Relaxed structures from a DFT study of a free-standing (101) film of 6 cation layers cut from tetragonal (P42/nmc) HfO2; indexed on a 3.6 × 3.6 × 5.2 Å cell, bare, doped with 1 Al for Hf and 1 F for O per 45 Å² cell

They can include metastable forms, forms that only their symmetry keeps from distorting, and reference structures, such as a clean host or a free molecule. Many lattices were held, and may come from another functional. Learned potentials proposed many of the starting structures, and made any amorphous part.

A film (1 Al, 1 F, 23 Hf and 47 O atoms), relaxed in r2SCAN+rVV10:
72
Lattice="7.1306 0 0 3.5653 6.2695 0 0 0 31.3" pbc="T T F"
O 4.201 5.935 7.021
O 8.967 3.924 7.271
O 5.272 3.342 7.438
O 3.706 0.044 7.487
Hf 7.14 4.166 8.001
Hf 1.802 0.83 8.133
Hf 3.569 4.417 8.12
Hf 5.211 1.39 8.243
O 7.226 2.01 8.155
O 3.355 2.22 8.786
O 5.482 5.346 9.15
O 9.466 5.9 9.146
O 7.652 3.934 9.953
O 5.384 1.981 10.259
O 1.565 1.344 10.377
O 3.651 4.213 10.479
Hf 3.397 2.205 10.926
Hf 8.9 5.279 10.99
O 3.611 0.068 11.132
Hf 5.179 5.581 11.147
Hf 7.106 2.385 11.235
O 6.901 0.223 11.764
O 8.954 3.388 12.04
O 5.893 3.915 12.12
O 4.071 1.977 12.915
O 1.801 0.019 13.246
O 7.187 2.223 13.416
O 8.684 5.661 13.37
Hf 6.96 0.213 13.923
Hf 5.297 3.303 13.974
Hf 8.724 3.629 14.076
O 3.582 4.361 14.076
Hf 3.515 0.429 14.18
O 6.891 4.494 14.723
O 5.385 1.44 15.018
O 2.291 1.967 15.075
O 0.492 0 15.89
O 8.92 4.318 16.21
O 5.096 3.716 16.341
O 3.591 0.261 16.364
Hf 1.711 1.358 16.93
Hf 6.952 4.521 16.891
Hf 5.138 1.681 17.038
O 7.125 2.397 17.029
Hf 3.493 4.734 17.161
O 3.305 2.523 17.695
O 5.355 5.789 18.017
O 9.373 6.268 18.001
O 7.568 4.301 18.866
O 5.342 2.355 19.192
O 3.532 4.567 19.341
O 1.503 1.816 19.405
Hf 8.777 5.665 19.829
Hf 3.397 2.581 19.873
Hf 5.11 6.025 20.043
O 3.547 0.462 20.108
Hf 6.996 2.781 20.263
O 6.791 0.52 20.654
O 5.797 4.374 21.002
O 8.747 3.985 21.122
O 3.97 2.535 21.823
O 1.69 0.549 22.137
O 6.847 2.453 22.378
Al 6.96 0.587 22.482
O 5.198 0.186 22.802
Hf 5.33 3.902 22.927
Hf 3.336 1.139 23.127
Hf 8.752 4.285 23.106
O 3.616 5.057 23.137
O 6.864 5.001 23.68
O 2.221 2.598 23.956
F 4.836 2.447 24.279

A film (1 Al, 1 F, 23 Hf and 47 O atoms), relaxed in r2SCAN+rVV10:
72
Lattice="7.1306 0 0 3.5653 6.2695 0 0 0 30.6" pbc="T T F"
O 3.578 0.218 6.986
O 7.14 0.218 6.982
O 5.356 3.645 7.169
O 8.919 3.644 7.169
Hf 3.573 4.592 7.803
Hf 7.138 4.59 7.803
Hf 1.787 1.373 7.9
Hf 5.352 1.37 7.9
O 3.571 2.271 8.476
O 7.136 2.266 8.482
O 5.354 5.761 8.706
O 8.925 5.76 8.708
O 3.575 4.391 9.87
O 7.14 4.39 9.866
O 1.791 1.607 10.105
O 5.351 1.607 10.106
Hf 3.571 2.505 10.701
Hf 7.136 2.503 10.703
Hf 5.351 5.607 10.754
Hf 8.919 5.605 10.758
O 3.569 0.208 11.34
O 7.135 0.217 11.332
O 5.361 3.719 11.588
O 8.918 3.717 11.592
O 3.581 2.315 12.778
O 7.137 2.316 12.788
O 5.348 5.841 13.065
O 8.92 5.845 13.07
Hf 3.565 0.448 13.646
Hf 7.137 0.447 13.658
Hf 5.35 3.568 13.655
Hf 8.91 3.569 13.665
O 3.567 4.413 14.252
O 7.128 4.43 14.251
O 1.799 1.701 14.528
O 5.356 1.697 14.532
O 3.561 0.277 15.712
O 7.177 0.261 15.708
O 5.354 3.826 16.002
O 8.9 3.827 15.992
Hf 1.785 1.528 16.59
Hf 5.319 1.566 16.582
Hf 3.559 4.662 16.585
Hf 7.126 4.685 16.591
O 3.55 2.416 17.151
O 7.122 2.374 17.171
O 8.927 5.958 17.433
O 5.386 5.946 17.508
O 3.566 4.525 18.643
O 7.22 4.477 18.66
O 5.314 1.827 18.918
O 1.78 1.824 18.964
Hf 7.103 2.629 19.47
Hf 8.914 5.755 19.459
Hf 5.249 5.828 19.573
Hf 3.566 2.654 19.653
O 3.558 0.32 20.031
O 7.05 0.419 20.109
O 5.243 3.975 20.467
O 9.106 3.951 20.467
O 7.176 2.613 21.496
O 3.723 2.252 21.722
O 1.767 0.252 21.764
O 8.835 6.159 21.821
Al 3.523 0.396 21.92
Hf 7.025 0.743 22.4
Hf 8.836 4 22.444
Hf 5.334 3.598 22.514
O 7.006 4.885 22.831
O 3.578 4.75 22.995
O 5.86 1.989 23.518
F 1.543 2.387 23.618

A film (1 Al, 1 F, 23 Hf and 47 O atoms), relaxed in r2SCAN+rVV10:
72
Lattice="7.1306 0 0 3.5653 6.2695 0 0 0 31.3" pbc="T T F"
O 4.067 5.862 7.003
O 3.547 0.193 7.1
O 8.677 3.378 7.221
O 5.321 3.353 7.63
Hf 1.634 1.004 7.88
Hf 3.309 4.264 7.962
Hf 7.092 4.51 8.011
Hf 4.999 1.336 8.214
O 8.887 5.589 8.676
O 7.04 1.533 8.799
O 3.228 2.208 8.768
O 5.773 5.778 9.153
O 7.551 3.879 9.904
O 3.555 4.436 9.982
O 5.013 1.339 10.286
Hf 8.768 5.41 10.831
O 1.717 1.466 10.932
Hf 6.88 2.212 10.919
Hf 3.416 2.558 11.019
Hf 5.099 5.627 11.11
O 6.804 0.176 11.648
O 5.316 3.605 11.601
O 7.071 5.794 11.786
O 9.326 3.867 12.078
O 3.992 1.904 12.884
O 7.121 2.422 12.956
O 5.043 5.659 13.268
Hf 5.226 3.447 13.771
Hf 3.328 0.236 13.905
O 8.872 5.786 13.879
Hf 7.017 0.569 14.008
Hf 8.694 3.671 14.068
O 1.784 1.659 14.597
O 6.841 4.452 14.575
O 3.529 3.88 14.726
O 5.759 1.908 15.051
O 3.563 0.373 15.937
O 3.974 6.251 15.896
O 8.633 3.754 16.253
Hf 1.703 1.494 16.74
O 5.348 3.87 16.84
Hf 3.37 4.527 16.898
Hf 5.212 1.735 17.029
Hf 7.047 4.886 17.029
O 3.363 2.461 17.351
O 8.965 6.008 17.625
O 7.165 2.04 17.716
O 5.731 6.246 18.066
O 3.441 4.513 18.94
O 7.444 4.445 19.013
O 5.16 1.965 19.242
Hf 9.021 5.793 19.706
O 1.885 2.04 19.782
Hf 7.035 2.623 19.859
Hf 5.44 6.177 20.093
O 7.085 0.512 20.315
Hf 3.611 2.915 20.287
O 3.833 0.317 20.697
O 5.275 4.264 20.829
O 9.311 4.338 21.17
O 6.886 2.611 21.873
O 1.899 0.488 22.227
O 3.93 2.487 22.279
Al 3.776 0.61 22.51
Hf 5.463 3.999 22.887
O 5.509 0.327 23.033
Hf 7.42 1.224 23.196
Hf 9.127 4.408 23.153
O 7.148 5.104 23.209
O 3.9 5.028 23.662
O 8.596 2.656 23.97
F 5.939 2.64 24.297

A film (1 Al, 1 F, 23 Hf and 47 O atoms), relaxed in r2SCAN+rVV10:
72
Lattice="7.1306 0 0 3.5653 6.2695 0 0 0 30.6" pbc="T T F"
O 3.535 0.167 6.989
O 7.081 0.167 6.989
O 5.343 3.603 7.177
O 8.914 3.59 7.185
Hf 3.56 4.546 7.818
Hf 7.119 4.545 7.808
Hf 1.808 1.343 7.915
Hf 5.38 1.316 7.899
O 3.585 2.212 8.492
O 7.137 2.223 8.484
O 5.318 5.725 8.713
O 8.888 5.714 8.72
O 3.538 4.339 9.881
O 7.096 4.34 9.871
O 1.785 1.584 10.116
O 5.376 1.558 10.122
Hf 3.591 2.443 10.709
Hf 7.14 2.47 10.729
Hf 5.381 5.557 10.756
Hf 8.93 5.582 10.765
O 3.58 0.185 11.298
O 7.164 0.151 11.37
O 5.327 3.678 11.61
O 8.854 3.699 11.612
O 3.498 2.253 12.771
O 7.053 2.262 12.82
O 5.431 5.802 13.083
O 8.903 5.871 13.082
Hf 7.194 0.355 13.633
Hf 8.975 3.539 13.648
Hf 3.598 0.445 13.723
Hf 5.405 3.566 13.689
O 3.597 4.437 14.077
O 7.203 4.365 14.339
O 1.753 1.655 14.533
O 5.166 1.762 14.639
O 6.958 0.193 15.673
O 3.453 0.229 15.809
O 9.104 3.795 16.032
O 5.312 3.992 16.055
Hf 5.438 1.508 16.637
Hf 1.885 1.599 16.557
Hf 7.253 4.567 16.597
O 7.19 2.444 16.814
Hf 3.613 4.776 16.78
O 3.644 2.332 17.405
O 8.868 5.92 17.575
O 5.019 6.238 17.693
O 6.793 4.354 18.58
O 3.475 4.511 18.843
O 5.756 1.868 19.07
F 1.524 2.301 19.109
Hf 3.87 2.602 19.523
O 3.587 0.544 19.647
Hf 5.492 5.683 19.598
Hf 9.077 5.968 19.66
Al 7.084 3.037 19.832
O 0.221 0.272 20.335
O 5.312 3.838 20.561
O 8.393 4.298 20.614
O 3.195 2.472 21.447
O 7.082 2.561 21.695
O 5.32 0.326 21.809
O 5.677 6.02 21.843
Hf 7.388 0.584 22.317
Hf 8.851 3.701 22.506
Hf 5.523 3.909 22.611
Hf 3.643 0.975 22.725
O 3.542 4.82 22.932
O 1.71 1.79 23.418
O 7.269 4.682 23.38
O 4.866 2.307 23.611

A film (1 Al, 1 F, 23 Hf and 47 O atoms), relaxed in r2SCAN+rVV10:
72
Lattice="7.1306 0 0 3.5653 6.2695 0 0 0 30.6" pbc="T T F"
O 3.549 0.271 7.017
O 7.13 0.271 7.017
O 5.34 3.691 7.203
O 8.905 3.7 7.198
Hf 3.556 4.643 7.834
Hf 7.124 4.643 7.835
Hf 1.774 1.413 7.929
Hf 5.338 1.433 7.936
O 3.553 2.323 8.51
O 7.126 2.322 8.512
O 5.341 5.808 8.742
O 8.904 5.813 8.732
O 3.558 4.445 9.901
O 7.122 4.443 9.9
O 1.775 1.65 10.14
O 5.339 1.662 10.132
Hf 3.553 2.557 10.733
Hf 7.126 2.555 10.733
Hf 5.339 5.657 10.794
Hf 8.906 5.652 10.78
O 3.564 0.261 11.372
O 7.115 0.267 11.367
O 5.341 3.761 11.621
O 8.904 3.77 11.615
O 3.531 2.365 12.812
O 7.15 2.368 12.818
O 5.336 5.904 13.083
O 8.909 5.873 13.097
Hf 3.566 0.491 13.668
Hf 7.113 0.495 13.675
Hf 5.342 3.616 13.692
Hf 8.9 3.617 13.697
O 3.57 4.471 14.28
O 7.107 4.489 14.269
O 5.339 1.754 14.529
O 1.78 1.714 14.568
O 3.671 0.32 15.746
O 7.018 0.313 15.743
O 5.348 3.827 16.031
O 8.891 3.895 15.992
Hf 5.324 1.527 16.609
Hf 1.789 1.605 16.597
Hf 3.564 4.713 16.606
Hf 7.1 4.73 16.64
O 7.158 2.409 17.211
O 3.519 2.459 17.196
O 5.375 6.054 17.421
O 8.906 5.9 17.627
O 3.868 4.535 18.613
O 6.809 4.477 18.652
O 5.293 1.82 18.852
O 1.805 1.772 19.06
Hf 7.076 2.632 19.42
Al 8.983 6.062 19.412
Hf 3.589 2.735 19.52
Hf 5.336 5.752 19.545
F 9.001 4.3 19.977
O 6.969 0.435 20.1
O 3.844 0.221 20.206
O 5.207 3.822 20.537
O 7.429 2.728 21.414
O 3.112 2.418 21.506
O 5.348 6.083 21.755
Hf 3.824 0.422 22.238
O 9.181 5.735 22.157
Hf 7.196 0.889 22.304
Hf 5.39 3.843 22.542
Hf 9.013 3.612 22.7
O 5.344 1.82 22.884
O 7.106 4.76 23.168
O 3.698 4.209 23.448
O 1.291 1.9 23.583

A film (1 Al, 1 F, 23 Hf and 47 O atoms), relaxed in r2SCAN+rVV10:
72
Lattice="7.1306 0 0 3.5653 6.2695 0 0 0 30.6" pbc="T T F"
O 3.579 0.257 7.021
O 7.131 0.258 7.012
O 5.361 3.687 7.197
O 8.92 3.678 7.204
Hf 3.577 4.631 7.837
Hf 7.139 4.629 7.833
Hf 1.795 1.419 7.936
Hf 5.36 1.4 7.929
O 3.581 2.314 8.506
O 7.138 2.303 8.518
O 5.35 5.8 8.734
O 8.929 5.796 8.741
O 3.573 4.43 9.906
O 7.142 4.432 9.896
O 1.799 1.649 10.133
O 5.354 1.636 10.142
Hf 3.58 2.543 10.733
Hf 7.138 2.542 10.735
Hf 5.358 5.638 10.781
Hf 8.925 5.643 10.794
O 3.569 0.242 11.379
O 7.149 0.258 11.362
O 8.914 3.747 11.622
O 5.367 3.757 11.615
O 3.602 2.354 12.808
O 7.113 2.352 12.824
O 5.35 5.859 13.098
O 8.932 5.891 13.084
Hf 3.566 0.477 13.669
Hf 7.15 0.48 13.676
Hf 5.364 3.604 13.698
Hf 8.921 3.602 13.692
O 3.563 4.453 14.286
O 7.157 4.479 14.265
O 1.802 1.74 14.53
O 5.345 1.7 14.569
O 7.246 0.301 15.741
O 3.462 0.304 15.75
O 8.913 3.813 16.033
O 5.376 3.881 15.994
Hf 1.81 1.514 16.61
Hf 5.344 1.592 16.597
Hf 3.569 4.7 16.608
Hf 7.164 4.716 16.643
O 3.614 2.447 17.196
O 7.106 2.393 17.216
O 8.892 6.04 17.423
O 5.353 5.887 17.629
O 3.264 4.521 18.616
O 7.454 4.465 18.655
O 1.842 1.807 18.855
O 5.327 1.759 19.065
Hf 7.188 2.619 19.423
Al 5.28 6.049 19.414
Hf 3.544 2.721 19.524
Hf 8.928 5.74 19.548
F 5.262 4.288 19.981
O 7.295 0.422 20.103
O 3.288 0.208 20.21
O 9.055 3.809 20.54
O 6.833 2.715 21.417
O 4.02 2.405 21.51
O 8.915 6.07 21.758
Hf 3.308 0.408 22.242
O 5.083 5.722 22.162
Hf 7.067 0.876 22.308
Hf 8.874 3.829 22.545
Hf 5.25 3.598 22.704
O 1.789 1.807 22.887
O 7.158 4.747 23.17
O 3.435 4.194 23.453
O 5.843 1.887 23.588

A film (1 Al, 1 F, 23 Hf and 47 O atoms), relaxed in r2SCAN+rVV10:
72
Lattice="7.1306 0 0 3.5653 6.2695 0 0 0 30.9" pbc="T T F"
O 7.642 5.943 6.996
O 7.125 0.27 7.091
O 5.124 3.458 7.213
O 8.898 3.432 7.62
Hf 5.211 1.083 7.873
Hf 6.887 4.342 7.953
Hf 3.537 4.589 8.001
Hf 1.447 1.414 8.204
O 5.333 5.668 8.669
O 3.485 1.615 8.79
O 6.807 2.286 8.759
O 9.348 5.855 9.143
O 3.993 3.96 9.895
O 7.134 4.513 9.973
O 1.462 1.419 10.278
Hf 5.214 5.49 10.821
O 5.293 1.544 10.918
Hf 3.327 2.293 10.911
Hf 6.993 2.636 11.007
Hf 8.676 5.702 11.101
O 3.252 0.254 11.636
O 8.892 3.683 11.6
O 3.515 5.88 11.772
O 5.765 3.94 12.06
O 7.56 1.987 12.877
O 3.566 2.495 12.95
O 8.621 5.741 13.258
Hf 8.799 3.519 13.777
O 5.311 5.86 13.84
Hf 6.904 0.314 13.886
Hf 3.452 0.641 13.988
Hf 5.143 3.748 14.052
O 5.361 1.731 14.59
O 3.289 4.53 14.562
O 7.1 3.978 14.709
O 2.195 1.97 15.044
O 3.953 0.062 15.884
O 7.179 0.445 15.921
O 5.077 3.838 16.232
Hf 5.245 1.577 16.712
O 8.932 3.919 16.808
Hf 6.955 4.605 16.905
Hf 1.607 1.754 17.027
Hf 3.498 4.947 16.989
O 6.914 2.546 17.266
O 3.573 2.131 17.712
O 5.419 6.047 17.708
O 5.716 0.052 17.987
O 7.269 4.543 18.941
O 3.846 4.487 18.976
O 1.409 1.966 19.284
F 5.648 2.217 19.615
Hf 3.326 2.675 19.775
Hf 8.797 5.815 19.889
Hf 5.316 5.924 19.872
O 3.563 0.63 20.012
Al 7.206 3.102 20.121
O 7.043 0.181 20.589
O 8.983 3.942 20.739
O 5.859 4.301 20.942
O 3.866 2.597 21.758
O 7.293 2.582 21.938
O 1.886 0.318 22.102
O 8.663 6.092 22.092
Hf 6.974 0.615 22.562
Hf 5.469 3.766 22.83
Hf 8.845 3.918 22.846
Hf 3.545 1.041 22.98
O 3.649 4.87 23.252
O 7.11 4.678 23.639
O 5.482 1.85 23.655
O 2.297 2.324 23.904

A film (1 Al, 1 F, 23 Hf and 47 O atoms), relaxed in r2SCAN+rVV10:
72
Lattice="7.1306 0 0 3.5653 6.2695 0 0 0 30.4" pbc="T T F"
O 0.392 0.068 6.976
O 8.838 3.999 7.154
O 5.32 3.554 7.321
O 3.558 0.268 7.351
Hf 7.079 4.508 7.903
Hf 3.448 4.664 8.011
Hf 1.712 1.108 8.085
Hf 5.108 1.58 8.126
O 7.113 2.23 8.608
O 3.323 2.495 8.569
O 9.244 5.994 8.934
O 5.296 5.588 9.011
O 7.437 4.398 9.867
O 5.156 1.855 10.182
O 1.761 1.497 10.267
O 3.513 4.402 10.352
Hf 7.069 2.52 10.745
Hf 3.382 2.48 10.892
Hf 8.873 5.557 10.974
Hf 5.179 5.687 11.092
O 6.988 0.451 11.326
O 3.53 0.18 11.614
O 5.728 3.786 11.848
O 8.655 3.59 11.858
O 3.634 2.471 12.878
F 7.083 1.986 13.32
O 9.063 5.875 13.254
O 5.116 5.965 13.252
Hf 3.56 0.502 13.842
Al 7.078 0.209 13.93
Hf 5.292 3.589 13.88
Hf 8.957 3.632 13.91
O 7.115 4.487 14.284
O 3.569 4.459 14.534
O 2.078 1.802 14.723
O 5.053 1.766 14.741
O 7.12 0.394 15.727
O 3.542 0.228 15.943
O 5.382 3.851 16.149
O 8.864 3.868 16.151
Hf 1.789 1.558 16.728
Hf 5.335 1.561 16.745
Hf 7.117 4.676 16.775
Hf 3.563 4.77 16.75
O 3.556 2.467 17.322
O 7.129 2.402 17.373
O 5.221 5.965 17.615
O 9.018 5.966 17.619
O 3.559 4.546 18.85
O 7.118 4.589 18.806
O 1.794 1.779 19.08
O 5.324 1.786 19.077
Hf 3.557 2.667 19.648
Hf 7.126 2.663 19.653
Hf 5.329 5.778 19.712
Hf 8.917 5.777 19.712
O 3.56 0.379 20.321
O 7.121 0.422 20.297
O 5.371 3.883 20.539
O 8.872 3.883 20.534
O 3.555 2.521 21.695
O 7.125 2.509 21.711
O 5.326 6.005 21.925
O 8.92 6.001 21.929
Hf 3.558 0.628 22.502
Hf 7.123 0.641 22.52
Hf 5.338 3.684 22.601
Hf 8.907 3.682 22.601
O 3.558 4.621 23.246
O 7.122 4.641 23.23
O 1.781 1.784 23.424
O 5.333 1.784 23.421

A film (1 Al, 1 F, 23 Hf and 47 O atoms), relaxed in r2SCAN+rVV10:
72
Lattice="7.1306 0 0 3.5653 6.2695 0 0 0 30.4" pbc="T T F"
O 3.575 0.306 7.006
O 7.119 0.306 7.006
O 5.349 3.708 7.198
O 8.914 3.742 7.178
Hf 3.565 4.674 7.828
Hf 7.133 4.673 7.827
Hf 1.785 1.441 7.906
Hf 5.35 1.465 7.922
O 3.546 2.358 8.501
O 7.153 2.358 8.501
O 5.348 5.848 8.713
O 8.914 5.833 8.731
O 3.618 4.477 9.892
O 7.08 4.477 9.891
O 1.784 1.647 10.136
O 5.349 1.714 10.094
Hf 3.554 2.577 10.712
Hf 7.144 2.577 10.712
Hf 5.349 5.698 10.781
Hf 8.914 5.696 10.771
O 3.599 0.307 11.357
O 7.098 0.308 11.356
O 8.914 3.808 11.536
O 5.349 3.762 11.635
O 3.402 2.39 12.803
O 7.297 2.39 12.803
O 8.914 5.822 13.122
O 5.349 5.984 13.05
Hf 8.914 3.584 13.619
Hf 3.584 0.523 13.708
Hf 7.114 0.522 13.708
Hf 5.349 3.681 13.661
O 3.641 4.499 14.316
O 7.057 4.499 14.316
O 5.349 1.806 14.368
O 1.784 1.754 14.768
O 3.865 0.326 15.721
O 6.834 0.325 15.721
F 8.914 4.142 15.732
O 5.349 3.701 16.144
Hf 5.35 1.567 16.522
Al 1.784 1.624 16.604
Hf 3.631 4.762 16.628
Hf 7.067 4.763 16.627
O 3.265 2.552 17.139
O 7.433 2.551 17.138
O 5.349 6.11 17.131
O 8.915 5.695 17.523
O 5.349 1.814 18.577
O 3.859 4.603 18.686
O 6.84 4.603 18.686
O 1.784 1.61 19.054
Hf 5.349 5.88 19.425
Hf 3.576 2.629 19.456
Hf 7.122 2.629 19.456
Hf 8.914 5.818 19.52
O 3.706 0.508 20.128
O 6.992 0.508 20.128
O 8.915 3.88 20.099
O 5.349 3.423 20.453
O 5.349 5.833 21.455
O 3.257 2.475 21.591
O 7.443 2.475 21.589
O 8.914 5.782 21.773
Hf 8.914 3.825 22.249
Hf 3.463 0.543 22.353
Hf 7.234 0.544 22.354
Hf 5.349 3.598 22.437
O 5.351 1.658 23.067
O 3.647 4.611 23.054
O 7.051 4.61 23.054
O 1.783 1.118 23.394

A film (1 Al, 1 F, 23 Hf and 47 O atoms), relaxed in r2SCAN+rVV10:
72
Lattice="7.1306 0 0 3.5653 6.2695 0 0 0 30.4" pbc="T T F"
O 3.993 0.138 6.982
O 5.31 3.986 7.188
O 8.943 3.604 7.35
O 7.156 0.327 7.363
Hf 3.564 4.574 7.926
Hf 7.068 4.715 8.01
Hf 5.304 1.185 8.101
Hf 1.586 1.621 8.153
O 6.951 2.551 8.6
O 3.569 2.25 8.683
O 5.693 6.014 8.9
O 8.878 5.662 9.015
O 3.876 4.462 9.885
O 1.597 1.769 10.243
O 5.392 1.542 10.315
O 7.096 4.491 10.315
Hf 3.541 2.559 10.824
Hf 7 2.586 10.882
Hf 5.327 5.648 10.951
Hf 8.762 5.746 11.103
O 3.455 0.507 11.373
O 7.101 0.144 11.728
O 5.149 3.678 11.795
O 9.247 3.817 11.756
O 7.224 2.501 12.867
O 3.549 2.246 13.291
O 5.592 5.806 13.303
O 8.573 5.847 13.289
Al 3.506 0.479 13.827
Hf 8.982 3.525 13.784
Hf 5.23 3.568 13.828
Hf 7.148 0.503 13.853
O 3.534 4.627 14.283
F 7.115 4.17 14.629
O 1.514 1.716 14.718
O 5.658 1.76 14.698
O 3.573 0.297 15.656
O 7.117 0.257 16.013
O 8.954 3.839 16.101
O 5.264 3.857 16.106
Hf 1.744 1.542 16.729
Hf 5.351 1.531 16.699
Hf 3.535 4.667 16.754
Hf 7.116 4.746 16.783
O 7.109 2.499 17.302
O 3.553 2.355 17.351
O 5.485 5.95 17.618
O 8.759 5.941 17.612
O 3.548 4.569 18.785
O 7.117 4.531 18.863
O 1.739 1.77 19.062
O 5.359 1.758 19.066
Hf 3.552 2.641 19.632
Hf 7.111 2.646 19.647
Hf 5.347 5.759 19.704
Hf 8.886 5.762 19.705
O 3.549 0.414 20.284
O 7.119 0.356 20.317
O 5.291 3.863 20.523
O 8.931 3.865 20.529
O 3.546 2.495 21.696
O 7.105 2.5 21.689
O 5.352 5.982 21.92
O 8.882 5.989 21.917
Hf 3.555 0.634 22.512
Hf 7.123 0.601 22.494
Hf 5.332 3.665 22.59
Hf 8.893 3.667 22.59
O 3.547 4.629 23.218
O 7.115 4.598 23.238
O 1.754 1.766 23.41
O 5.321 1.769 23.418

A film (1 Al, 1 F, 23 Hf and 47 O atoms), relaxed in r2SCAN+rVV10:
72
Lattice="7.1306 0 0 3.5653 6.2695 0 0 0 30.8" pbc="T T F"
O 7.725 5.945 7.004
O 7.205 0.261 7.086
O 5.212 3.48 7.213
O 8.977 3.43 7.581
Hf 5.298 1.066 7.915
Hf 6.976 4.343 7.952
Hf 3.608 4.587 7.97
Hf 1.535 1.416 8.181
O 6.901 2.284 8.735
O 5.418 5.666 8.673
O 3.553 1.626 8.771
O 9.427 5.835 9.149
O 4.014 3.964 9.873
O 7.242 4.485 9.987
O 1.563 1.459 10.261
O 5.352 1.538 10.816
Hf 5.286 5.473 10.79
Hf 3.425 2.293 10.882
Hf 7.065 2.625 10.99
Hf 8.79 5.682 11.148
O 3.307 0.211 11.635
O 3.627 5.904 11.75
O 8.982 3.698 11.754
O 5.716 3.862 11.996
O 7.612 1.98 12.823
O 3.617 2.407 12.98
O 8.79 6.113 13.194
Al 1.837 3.214 13.62
O 5.349 5.731 13.779
Hf 7.049 0.376 13.905
Hf 3.464 0.541 13.894
Hf 5.105 3.679 13.97
F 7.414 4.069 14.165
O 3.184 4.364 14.467
O 1.945 1.819 14.83
O 5.557 1.841 14.775
O 3.911 0.017 15.792
O 5.339 4.205 16.04
O 7.177 0.295 16.05
O 8.685 3.798 16.503
Hf 3.377 4.583 16.731
Hf 5.263 1.388 16.783
Hf 1.6 1.734 16.851
O 3.572 2.424 16.981
Hf 7.008 4.758 17.053
O 6.844 2.505 17.514
O 8.958 5.888 17.845
O 2.149 0.004 17.882
O 3.964 4.37 18.721
O 1.737 2.354 19.035
O 5.056 1.793 19.191
O 7.13 4.61 19.174
Hf 6.916 2.588 19.696
Hf 5.209 5.677 19.783
O 7.077 0.48 19.92
Hf 8.689 6.015 19.888
Hf 3.435 2.809 19.955
O 3.257 0.591 20.509
O 5.359 3.815 20.808
O 9.333 4.329 20.885
O 7.55 2.456 21.657
O 5.274 0.401 22.011
O 5.035 6.024 22.044
O 3.561 2.629 22.104
Hf 3.24 0.618 22.589
Hf 8.895 3.716 22.787
Hf 5.117 3.957 22.829
Hf 6.999 0.95 22.919
O 7.121 4.866 23.178
O 3.354 4.836 23.572
O 1.786 1.773 23.696
O 5.854 2.351 23.796
